Relaxed structures from a DFT study of an adlayer of acac on Co/Si-terminated CoSi(100)

They can include metastable forms and reference structures, such as a clean host or a free molecule. Learned potentials proposed many of the starting structures, and made any amorphous part.

A slab (C25Co64H35O10Si64), relaxed in rev-vdW-DF2 with the first 64 atoms held:
198
Lattice="12.4992 0 0 0 12.4992 0 0 0 27.5" pbc="T T F"
Co 0 2.219 6
Co 6.25 2.219 6
Co 3.125 5.344 6
Co 9.374 5.344 6
Co 0 8.469 6
Co 6.25 8.469 6
Co 3.125 11.594 6
Co 9.374 11.594 6
Si 0.983 0 6.055
Si 7.232 0 6.055
Si 4.107 3.125 6.055
Si 10.357 3.125 6.055
Si 0.983 6.25 6.055
Si 7.232 6.25 6.055
Si 4.107 9.374 6.055
Si 10.357 9.374 6.055
Si 4.687 0.58 6.874
Si 10.937 0.58 6.874
Co 2.468 1.562 6.929
Co 8.718 1.562 6.929
Si 1.562 3.704 6.874
Si 7.812 3.704 6.874
Co 5.593 4.687 6.929
Co 11.842 4.687 6.929
Si 4.687 6.829 6.874
Si 10.937 6.829 6.874
Co 2.468 7.812 6.929
Co 8.718 7.812 6.929
Si 1.562 9.954 6.874
Si 7.812 9.954 6.874
Co 5.593 10.937 6.929
Co 11.842 10.937 6.929
Co 4.687 2.468 8.21
Co 10.937 2.468 8.21
Co 1.562 5.593 8.21
Co 7.812 5.593 8.21
Co 4.687 8.718 8.21
Co 10.937 8.718 8.21
Co 1.562 11.842 8.21
Co 7.812 11.842 8.21
Si 0.58 1.562 8.264
Si 6.829 1.562 8.264
Si 3.704 4.687 8.264
Si 9.954 4.687 8.264
Si 0.58 7.812 8.264
Si 6.829 7.812 8.264
Si 3.704 10.937 8.264
Si 9.954 10.937 8.264
Co 5.344 0 9.138
Co 11.594 0 9.138
Si 3.125 0.983 9.084
Si 9.374 0.983 9.084
Co 2.219 3.125 9.138
Co 8.469 3.125 9.138
Si 0 4.107 9.084
Si 6.25 4.107 9.084
Co 5.344 6.25 9.138
Co 11.594 6.25 9.138
Si 3.125 7.232 9.084
Si 9.374 7.232 9.084
Co 2.219 9.374 9.138
Co 8.469 9.374 9.138
Si 0 10.357 9.084
Si 6.25 10.357 9.084
Co 0.017 2.23 10.415
Co 6.271 2.23 10.419
Co 3.148 5.352 10.421
Co 9.368 5.353 10.44
Co 0.021 8.477 10.417
Co 6.271 8.463 10.42
Co 3.143 11.602 10.409
Co 9.383 11.581 10.421
Si 4.108 3.121 10.478
Si 10.358 3.117 10.495
Si 0.988 6.244 10.479
Si 4.114 9.381 10.463
Si 10.355 9.367 10.487
Si 0.989 12.492 10.482
Si 7.225 12.486 10.48
Si 7.231 6.228 10.559
Si 4.693 0.518 11.323
Si 10.951 0.565 11.301
Co 2.466 1.535 11.329
Co 8.736 1.501 11.302
Si 1.583 3.688 11.308
Si 7.837 3.694 11.294
Co 11.85 4.665 11.338
Si 4.712 6.816 11.299
Si 10.965 6.813 11.31
Co 2.474 7.801 11.316
Si 1.592 9.928 11.332
Si 7.81 9.94 11.332
Co 5.601 10.9 11.299
Co 11.871 10.913 11.322
Co 5.618 4.652 11.377
Co 8.72 7.781 11.43
Co 4.691 2.401 12.536
Co 10.963 2.454 12.589
Co 1.6 5.593 12.577
Co 10.98 8.734 12.578
Co 4.712 8.756 12.552
Co 1.622 11.821 12.569
Co 7.81 11.854 12.575
Si 9.977 10.967 12.728
Si 6.828 1.487 12.8
Si 0.593 1.553 12.782
Si 3.729 4.658 12.816
Si 9.999 4.652 12.813
Co 7.83 5.524 12.831
Si 0.592 7.802 12.791
Si 6.806 7.909 12.759
Si 3.727 10.896 12.855
Co 8.495 3.002 13.323
Co 2.238 3.036 13.436
Si 3.245 7.136 13.416
Co 11.629 12.427 13.43
Si 6.316 3.829 13.477
Co 5.363 6.227 13.477
Co 11.644 6.171 13.46
Si 9.555 7.184 13.541
Co 2.253 9.218 13.531
Co 8.516 9.386 13.508
Si 0.091 10.298 13.544
Co 5.357 12.354 13.507
Si 3.214 0.906 13.619
Si 9.473 0.868 13.611
Si 0.084 4.027 13.566
Si 6.313 10.285 13.733
C 7.909 5.9 14.913
O 8.762 7.046 15.048
O 5.868 3.945 15.127
C 6.502 6.261 15.24
O 8.951 10.188 15.21
O 12.048 0.086 15.341
O 3.259 0.64 15.291
O 8.997 0.588 15.284
O 2.17 3.118 15.342
C 5.496 5.275 15.359
O 11.707 6.156 15.419
O 6.071 9.788 15.384
C 4.539 12.447 15.373
C 12.422 3.88 15.539
H 9.57 4.658 15.532
O 1.967 9.016 15.472
C 12.434 10.248 15.536
H 5.663 1.813 15.654
H 11.688 3.067 15.742
H 7.983 3.854 15.732
H 6.35 7.247 15.692
H 11.396 9.902 15.73
C 8.517 4.811 15.801
H 3.563 4.656 15.998
C 12.482 11.651 16.048
C 5.551 0.827 16.115
C 1.238 3.413 16.111
C 11.894 5.153 16.143
C 0.925 9.294 16.109
C 4.288 11.205 16.129
H 6.526 0.323 16.18
C 5.018 10.076 16.191
C 4.348 5.343 16.326
H 3.931 6.352 16.413
C 9.265 0.323 16.538
C 8.936 10.309 16.465
H 4.394 8.087 16.615
H 3.436 11.27 16.814
H 8.473 5.151 16.857
H 10.47 2.022 16.977
H 7.747 8.634 17.023
H 5.175 0.98 17.149
H 9.472 8.335 17.104
C 9.191 11.564 17.11
H 12.268 7.901 17.182
C 4.711 8.984 17.163
H 8.744 2.248 17.317
H 4.696 5.012 17.324
C 8.701 9.092 17.32
C 9.573 1.526 17.383
C 0.636 8.555 17.379
C 0.503 11.974 17.413
H 0.559 0.56 17.547
C 1.509 3.268 17.582
C 11.518 5.259 17.598
H 1.504 11.539 17.554
H 2.328 2.549 17.718
H 10.775 6.056 17.724
H 1.495 7.94 17.676
H 5.601 8.719 17.757
H 3.906 9.281 17.848
H 1.835 4.236 18.002
H 11.106 4.31 17.972
H 0.616 2.951 18.139
H 12.398 5.502 18.215
H 0.349 9.231 18.199
H 9.305 11.531 18.195
H 12.337 11.541 18.18
H 9.748 1.264 18.435
H 8.688 9.331 18.392

A slab (C25Co64H35O10Si64), relaxed in rev-vdW-DF2 with the first 64 atoms held:
198
Lattice="12.4992 0 0 0 12.4992 0 0 0 27.5" pbc="T T F"
Co 0 2.219 6
Co 6.25 2.219 6
Co 3.125 5.344 6
Co 9.374 5.344 6
Co 0 8.469 6
Co 6.25 8.469 6
Co 3.125 11.594 6
Co 9.374 11.594 6
Si 0.983 0 6.055
Si 7.232 0 6.055
Si 4.107 3.125 6.055
Si 10.357 3.125 6.055
Si 0.983 6.25 6.055
Si 7.232 6.25 6.055
Si 4.107 9.374 6.055
Si 10.357 9.374 6.055
Si 4.687 0.58 6.874
Si 10.937 0.58 6.874
Co 2.468 1.562 6.929
Co 8.718 1.562 6.929
Si 1.562 3.704 6.874
Si 7.812 3.704 6.874
Co 5.593 4.687 6.929
Co 11.842 4.687 6.929
Si 4.687 6.829 6.874
Si 10.937 6.829 6.874
Co 2.468 7.812 6.929
Co 8.718 7.812 6.929
Si 1.562 9.954 6.874
Si 7.812 9.954 6.874
Co 5.593 10.937 6.929
Co 11.842 10.937 6.929
Co 4.687 2.468 8.21
Co 10.937 2.468 8.21
Co 1.562 5.593 8.21
Co 7.812 5.593 8.21
Co 4.687 8.718 8.21
Co 10.937 8.718 8.21
Co 1.562 11.842 8.21
Co 7.812 11.842 8.21
Si 0.58 1.562 8.264
Si 6.829 1.562 8.264
Si 3.704 4.687 8.264
Si 9.954 4.687 8.264
Si 0.58 7.812 8.264
Si 6.829 7.812 8.264
Si 3.704 10.937 8.264
Si 9.954 10.937 8.264
Co 5.344 0 9.138
Co 11.594 0 9.138
Si 3.125 0.983 9.084
Si 9.374 0.983 9.084
Co 2.219 3.125 9.138
Co 8.469 3.125 9.138
Si 0 4.107 9.084
Si 6.25 4.107 9.084
Co 5.344 6.25 9.138
Co 11.594 6.25 9.138
Si 3.125 7.232 9.084
Si 9.374 7.232 9.084
Co 2.219 9.374 9.138
Co 8.469 9.374 9.138
Si 0 10.357 9.084
Si 6.25 10.357 9.084
Co 0.009 2.211 10.427
Co 6.261 2.218 10.407
Co 9.386 5.345 10.425
Co 3.143 5.357 10.424
Co 0.021 8.474 10.424
Co 6.247 8.469 10.439
Co 3.142 11.6 10.419
Co 9.4 11.599 10.416
Si 0.992 0.01 10.469
Si 4.103 3.128 10.467
Si 10.357 3.126 10.483
Si 7.24 6.239 10.513
Si 0.976 6.251 10.485
Si 10.364 9.361 10.492
Si 7.234 12.484 10.461
Si 4.107 9.352 10.553
Si 4.691 0.571 11.305
Si 10.976 0.558 11.322
Co 2.479 1.545 11.341
Co 8.728 1.557 11.306
Si 1.568 3.657 11.32
Si 7.834 3.691 11.316
Co 5.617 4.649 11.29
Co 11.841 4.628 11.328
Si 4.708 6.829 11.3
Si 10.935 6.805 11.291
Si 1.588 9.95 11.295
Si 7.841 9.919 11.304
Co 11.857 10.928 11.321
Co 2.494 7.786 11.375
Co 8.737 7.78 11.352
Co 5.593 10.904 11.413
Co 1.558 5.546 12.544
Co 7.849 11.845 12.546
Co 4.694 2.492 12.556
Co 10.955 2.466 12.593
Co 7.847 5.525 12.628
Co 10.986 8.713 12.61
Co 1.588 11.897 12.566
Si 6.817 1.598 12.654
Si 3.689 11.037 12.743
Si 0.583 1.539 12.826
Si 3.715 4.646 12.774
Si 0.622 7.809 12.845
Si 6.89 7.754 12.833
Co 4.705 8.65 12.82
Si 9.979 10.881 12.777
Si 9.954 4.637 12.906
Co 11.619 6.199 13.315
Si 9.44 0.847 13.392
Co 5.349 6.155 13.355
Co 8.51 9.284 13.444
Si 0.129 10.275 13.419
Co 5.446 0.036 13.463
Co 2.259 3.001 13.482
Si 3.163 6.961 13.516
Co 2.251 9.368 13.462
Si 6.404 10.3 13.525
Co 8.418 2.918 13.608
Si 6.245 4.042 13.599
Si 0.088 4.063 13.605
Si 9.512 7.159 13.643
Co 11.575 12.335 13.573
Si 3.232 0.915 13.661
H 11.548 1.966 14.85
C 4.816 9.021 14.912
O 5.646 10.18 15.051
O 2.699 7.101 15.17
C 3.411 9.392 15.214
O 2.882 0.429 15.345
O 6.024 0.521 15.261
O 2.667 3.526 15.284
O 6.313 3.734 15.306
O 8.531 9.849 15.306
C 8.025 1.981 15.398
C 7.685 3.401 15.406
O 12.37 4.175 15.394
O 9.341 7.085 15.415
C 2.374 8.448 15.363
H 5.065 6.903 15.543
H 6.541 7.929 15.627
H 3.261 10.398 15.608
O 11.746 12.191 15.58
C 5.451 7.916 15.766
C 6.913 1.113 15.893
C 11.891 1.969 15.886
H 0.313 8.162 15.916
H 8.931 1.797 15.995
H 8.278 5.356 16.063
C 12.31 3.21 16.3
H 9.502 4.08 16.325
C 8.427 4.308 16.339
H 11.644 6.054 16.3
C 1.219 8.651 16.299
C 11.956 0.654 16.392
C 3.198 3.332 16.408
C 10.126 7.554 16.376
H 1.004 9.721 16.433
C 9.221 9.879 16.357
C 3.236 0.787 16.562
H 9.242 11.993 16.628
H 3.097 5.443 16.801
H 5.239 8.113 16.836
C 10.101 8.855 16.812
H 4.717 4.715 16.925
C 3.407 2.067 17.042
C 10.999 6.546 17.047
H 4.301 11.517 17.108
C 3.647 4.562 17.156
C 9.025 11.095 17.226
H 1.462 8.202 17.282
C 6.791 1.13 17.398
H 8.041 4.159 17.368
H 10.376 5.756 17.493
H 7.968 11.134 17.526
H 2.568 11.462 17.474
C 3.454 12.116 17.482
H 6.226 2.045 17.654
C 0.195 3.622 17.689
H 0.768 4.557 17.66
H 10.722 9.092 17.677
H 6.225 0.261 17.755
C 12.272 0.295 17.819
H 11.621 6.998 17.83
H 7.768 1.188 17.894
H 12.239 11.705 17.942
H 0.777 0.656 18.088
H 3.751 2.129 18.076
H 9.658 11.087 18.123
H 0.795 2.845 18.181
H 3.549 4.444 18.246
H 11.791 3.784 18.301
H 11.558 0.767 18.513
H 3.655 12.435 18.512

A slab (C30Co64H42O12Si64), relaxed in rev-vdW-DF2 with the first 64 atoms held:
212
Lattice="12.4992 0 0 0 12.4992 0 0 0 27.5" pbc="T T F"
Co 0 2.219 6
Co 6.25 2.219 6
Co 3.125 5.344 6
Co 9.374 5.344 6
Co 0 8.469 6
Co 6.25 8.469 6
Co 3.125 11.594 6
Co 9.374 11.594 6
Si 0.983 0 6.055
Si 7.232 0 6.055
Si 4.107 3.125 6.055
Si 10.357 3.125 6.055
Si 0.983 6.25 6.055
Si 7.232 6.25 6.055
Si 4.107 9.374 6.055
Si 10.357 9.374 6.055
Si 4.687 0.58 6.874
Si 10.937 0.58 6.874
Co 2.468 1.562 6.929
Co 8.718 1.562 6.929
Si 1.562 3.704 6.874
Si 7.812 3.704 6.874
Co 5.593 4.687 6.929
Co 11.842 4.687 6.929
Si 4.687 6.829 6.874
Si 10.937 6.829 6.874
Co 2.468 7.812 6.929
Co 8.718 7.812 6.929
Si 1.562 9.954 6.874
Si 7.812 9.954 6.874
Co 5.593 10.937 6.929
Co 11.842 10.937 6.929
Co 4.687 2.468 8.21
Co 10.937 2.468 8.21
Co 1.562 5.593 8.21
Co 7.812 5.593 8.21
Co 4.687 8.718 8.21
Co 10.937 8.718 8.21
Co 1.562 11.842 8.21
Co 7.812 11.842 8.21
Si 0.58 1.562 8.264
Si 6.829 1.562 8.264
Si 3.704 4.687 8.264
Si 9.954 4.687 8.264
Si 0.58 7.812 8.264
Si 6.829 7.812 8.264
Si 3.704 10.937 8.264
Si 9.954 10.937 8.264
Co 5.344 0 9.138
Co 11.594 0 9.138
Si 3.125 0.983 9.084
Si 9.374 0.983 9.084
Co 2.219 3.125 9.138
Co 8.469 3.125 9.138
Si 0 4.107 9.084
Si 6.25 4.107 9.084
Co 5.344 6.25 9.138
Co 11.594 6.25 9.138
Si 3.125 7.232 9.084
Si 9.374 7.232 9.084
Co 2.219 9.374 9.138
Co 8.469 9.374 9.138
Si 0 10.357 9.084
Si 6.25 10.357 9.084
Co 0.017 2.224 10.419
Co 6.265 2.223 10.416
Co 3.148 5.354 10.415
Co 9.391 5.357 10.423
Co 0.018 8.473 10.419
Co 6.265 8.472 10.416
Co 3.148 11.604 10.415
Co 9.391 11.607 10.423
Si 4.11 3.115 10.496
Si 10.355 3.118 10.487
Si 0.985 6.245 10.479
Si 7.237 6.247 10.495
Si 4.11 9.365 10.496
Si 10.355 9.367 10.487
Si 0.985 12.495 10.479
Si 7.237 12.497 10.495
Si 10.95 0.548 11.326
Si 4.7 0.562 11.3
Co 2.483 1.535 11.344
Co 8.715 1.546 11.346
Si 1.589 3.672 11.309
Si 7.829 3.69 11.314
Co 5.609 4.645 11.319
Co 11.845 4.648 11.344
Si 4.7 6.812 11.3
Si 10.951 6.798 11.326
Co 2.483 7.785 11.344
Co 8.715 7.795 11.346
Si 1.589 9.922 11.309
Si 7.829 9.939 11.314
Co 5.609 10.894 11.319
Co 11.845 10.898 11.343
Co 1.594 5.564 12.542
Co 1.594 11.814 12.542
Co 4.73 2.462 12.597
Co 10.959 2.451 12.575
Co 7.861 5.596 12.598
Co 4.73 8.712 12.597
Co 10.959 8.7 12.575
Co 7.861 11.846 12.598
Si 0.598 1.536 12.796
Si 6.848 1.541 12.842
Si 3.721 4.671 12.825
Si 9.969 4.676 12.83
Si 0.598 7.785 12.795
Si 6.848 7.791 12.842
Si 3.721 10.921 12.825
Si 9.969 10.926 12.83
Co 5.358 6.192 13.369
Co 5.358 12.442 13.369
Co 2.262 3.022 13.464
Co 8.476 3.034 13.485
Si 0.098 3.997 13.524
Si 6.34 4.068 13.542
Co 11.662 6.152 13.451
Co 2.262 9.272 13.464
Co 8.476 9.284 13.485
Si 0.098 10.246 13.524
Si 6.34 10.318 13.542
Co 11.662 12.402 13.45
Si 3.222 0.871 13.587
Si 9.492 0.922 13.597
Si 3.222 7.121 13.587
Si 9.492 7.171 13.597
H 8.771 3.652 14.916
H 8.771 9.901 14.916
O 2.716 0.489 15.262
O 6.034 3.845 15.294
O 2.718 6.739 15.263
O 6.035 10.095 15.294
H 5.33 0.517 15.411
O 9.406 0.82 15.443
O 2.154 3.149 15.399
H 5.332 6.767 15.409
O 9.407 7.069 15.443
O 2.153 9.398 15.399
C 8.116 2.779 15.488
C 12.321 3.716 15.451
O 11.817 6.052 15.459
C 8.117 9.029 15.488
C 12.321 9.965 15.451
O 11.817 12.302 15.459
H 11.605 2.877 15.604
H 11.604 9.126 15.603
C 6.895 3.222 16.048
C 6.896 9.472 16.048
C 8.852 1.742 16.149
C 1.122 3.28 16.085
C 11.756 4.963 16.068
C 8.853 7.992 16.148
C 1.121 9.528 16.085
C 11.756 11.212 16.068
C 3.432 0.171 16.319
C 4.81 0.195 16.337
C 3.434 6.421 16.319
C 4.812 6.445 16.336
H 9.934 5.065 17.13
H 1.52 5.992 17.126
H 9.933 11.315 17.13
H 1.517 12.243 17.124
O 6.934 5.99 17.191
O 6.931 12.241 17.193
C 6.402 2.973 17.442
H 5.308 3.067 17.444
C 11.003 4.917 17.37
C 5.708 6.095 17.402
C 6.403 9.223 17.442
H 5.309 9.316 17.444
C 11.003 11.167 17.37
C 5.705 12.344 17.403
C 1.172 2.882 17.532
C 2.562 5.98 17.467
C 1.171 9.129 17.532
C 2.558 12.229 17.466
C 9.154 1.682 17.617
C 9.155 7.932 17.616
H 10.244 1.548 17.715
H 0.528 1.995 17.675
H 10.245 7.798 17.714
H 0.528 8.242 17.673
H 6.684 1.988 17.816
H 2.201 2.626 17.814
H 2.826 4.964 17.787
H 6.686 8.238 17.817
H 2.2 8.874 17.814
H 2.821 11.213 17.786
H 11.116 3.964 17.899
H 11.115 10.214 17.899
H 11.301 5.749 18.025
H 11.3 12 18.024
H 8.663 0.811 18.076
H 8.863 2.599 18.139
H 6.827 3.738 18.109
H 8.664 7.061 18.076
H 8.864 8.849 18.139
H 6.828 9.989 18.109
H 0.789 3.672 18.194
H 0.787 9.918 18.194
H 2.65 0.386 18.343
H 2.654 6.636 18.343
C 5.235 5.913 18.842
C 5.231 12.16 18.843
H 4.62 5.01 18.966
H 4.616 11.257 18.966
H 4.632 0.518 19.186
H 4.636 6.77 19.185
H 6.125 5.82 19.477
H 6.12 12.067 19.478

A slab (C30Co64H42O12Si64), relaxed in rev-vdW-DF2 with the first 64 atoms held:
212
Lattice="12.4992 0 0 0 12.4992 0 0 0 27.5" pbc="T T F"
Co 0 2.219 6
Co 6.25 2.219 6
Co 3.125 5.344 6
Co 9.374 5.344 6
Co 0 8.469 6
Co 6.25 8.469 6
Co 3.125 11.594 6
Co 9.374 11.594 6
Si 0.983 0 6.055
Si 7.232 0 6.055
Si 4.107 3.125 6.055
Si 10.357 3.125 6.055
Si 0.983 6.25 6.055
Si 7.232 6.25 6.055
Si 4.107 9.374 6.055
Si 10.357 9.374 6.055
Si 4.687 0.58 6.874
Si 10.937 0.58 6.874
Co 2.468 1.562 6.929
Co 8.718 1.562 6.929
Si 1.562 3.704 6.874
Si 7.812 3.704 6.874
Co 5.593 4.687 6.929
Co 11.842 4.687 6.929
Si 4.687 6.829 6.874
Si 10.937 6.829 6.874
Co 2.468 7.812 6.929
Co 8.718 7.812 6.929
Si 1.562 9.954 6.874
Si 7.812 9.954 6.874
Co 5.593 10.937 6.929
Co 11.842 10.937 6.929
Co 4.687 2.468 8.21
Co 10.937 2.468 8.21
Co 1.562 5.593 8.21
Co 7.812 5.593 8.21
Co 4.687 8.718 8.21
Co 10.937 8.718 8.21
Co 1.562 11.842 8.21
Co 7.812 11.842 8.21
Si 0.58 1.562 8.264
Si 6.829 1.562 8.264
Si 3.704 4.687 8.264
Si 9.954 4.687 8.264
Si 0.58 7.812 8.264
Si 6.829 7.812 8.264
Si 3.704 10.937 8.264
Si 9.954 10.937 8.264
Co 5.344 0 9.138
Co 11.594 0 9.138
Si 3.125 0.983 9.084
Si 9.374 0.983 9.084
Co 2.219 3.125 9.138
Co 8.469 3.125 9.138
Si 0 4.107 9.084
Si 6.25 4.107 9.084
Co 5.344 6.25 9.138
Co 11.594 6.25 9.138
Si 3.125 7.232 9.084
Si 9.374 7.232 9.084
Co 2.219 9.374 9.138
Co 8.469 9.374 9.138
Si 0 10.357 9.084
Si 6.25 10.357 9.084
Co 0.024 2.228 10.416
Co 6.257 2.219 10.427
Co 3.138 5.343 10.423
Co 9.4 5.352 10.414
Co 0.008 8.468 10.427
Co 6.274 8.477 10.416
Co 3.15 11.602 10.414
Co 9.388 11.592 10.423
Si 4.117 3.131 10.495
Si 10.358 3.108 10.475
Si 0.988 6.237 10.493
Si 7.233 6.245 10.474
Si 4.109 9.358 10.475
Si 10.366 9.38 10.495
Si 0.984 12.494 10.474
Si 7.237 12.487 10.493
Si 10.949 0.517 11.332
Si 4.707 0.582 11.321
Co 8.726 1.504 11.347
Co 2.473 1.573 11.314
Si 1.581 3.692 11.325
Si 7.829 3.658 11.304
Co 11.853 4.675 11.331
Si 4.7 6.766 11.332
Si 10.956 6.831 11.321
Co 2.477 7.753 11.347
Co 8.722 7.823 11.314
Si 1.579 9.908 11.304
Si 7.831 9.941 11.325
Co 5.604 10.924 11.331
Co 5.607 4.648 11.358
Co 11.857 10.897 11.358
Co 10.959 2.419 12.539
Co 4.71 8.668 12.539
Co 4.73 2.502 12.628
Co 1.585 5.561 12.607
Co 7.855 5.572 12.55
Co 10.979 8.751 12.628
Co 1.605 11.822 12.55
Co 7.835 11.81 12.607
Si 9.973 4.647 12.745
Si 3.724 10.897 12.745
Si 0.576 1.531 12.775
Si 6.826 1.538 12.816
Si 0.577 7.788 12.816
Si 6.826 7.781 12.775
Si 3.706 4.651 12.882
Si 9.956 10.901 12.882
Si 3.155 0.918 13.411
Co 8.566 2.973 13.403
Si 9.405 7.167 13.411
Co 2.316 9.222 13.403
Si 0.002 4.009 13.506
Co 5.427 6.122 13.474
Co 11.506 6.183 13.499
Si 6.252 10.259 13.506
Co 5.256 12.433 13.499
Co 11.677 12.371 13.474
Co 2.181 2.997 13.554
Si 6.448 4.024 13.628
Co 8.431 9.246 13.554
Si 0.199 10.274 13.628
Si 9.528 0.858 13.685
Si 3.278 7.108 13.685
H 0.997 6.229 14.811
H 7.247 12.478 14.811
H 2.116 3.819 15.147
H 8.365 10.069 15.147
O 8.912 3.412 15.219
O 12.021 3.659 15.181
O 2.662 9.661 15.219
O 5.771 9.909 15.181
O 5.67 6.245 15.426
O 11.919 12.495 15.426
O 9.444 0.745 15.51
O 11.214 6.246 15.527
O 3.195 6.995 15.51
O 4.964 12.495 15.527
C 6.687 4.115 15.622
C 0.438 10.365 15.622
C 1.687 2.934 15.726
C 7.937 9.184 15.726
H 4.533 2.365 15.826
H 10.782 8.615 15.826
C 7.217 0.239 15.874
C 0.967 6.489 15.874
C 0.331 3.079 16.021
C 8.136 4.008 15.989
C 6.58 9.328 16.021
C 1.886 10.257 15.989
H 6.254 3.194 16.056
H 0.004 9.444 16.057
C 6.04 5.333 16.191
C 12.29 11.584 16.191
C 8.431 0.664 16.348
H 3.987 3.968 16.339
C 2.181 6.913 16.348
H 10.236 10.218 16.339
C 5.902 0.157 16.375
C 12.152 6.407 16.375
C 4 2.906 16.624
C 10.25 9.156 16.624
C 2.606 2.357 16.686
C 8.855 8.607 16.686
H 11.505 1.82 17.04
H 5.254 8.07 17.038
C 8.716 4.583 17.234
H 8.622 5.683 17.218
C 2.466 10.831 17.235
H 2.373 11.931 17.218
C 12.158 2.669 17.286
H 9.777 4.323 17.272
C 5.908 8.918 17.286
H 3.527 10.57 17.273
O 2.306 1.481 17.518
O 8.556 7.731 17.518
H 4.507 2.763 17.585
H 11.515 3.495 17.621
H 10.757 9.013 17.586
H 5.265 9.743 17.621
C 5.834 5.518 17.672
C 12.085 11.768 17.672
C 5.539 0.216 17.837
C 8.736 1.054 17.767
H 9.642 1.666 17.809
C 11.789 6.466 17.837
C 2.486 7.302 17.768
H 3.394 7.911 17.811
H 4.827 5.915 17.851
H 11.077 12.166 17.851
H 0.311 0.007 18.049
H 4.451 0.236 17.961
H 6.559 6.255 18.049
H 10.701 6.487 17.961
H 0.364 2.377 18.068
H 8.199 4.224 18.138
H 6.613 8.624 18.067
H 1.948 10.473 18.138
H 7.908 1.618 18.217
H 5.959 4.579 18.225
H 1.659 7.868 18.217
H 12.208 10.83 18.225
H 5.958 1.112 18.317
H 12.209 7.362 18.316
H 8.883 0.154 18.389
H 12.217 5.6 18.366
H 2.629 6.402 18.39
H 5.969 11.849 18.366
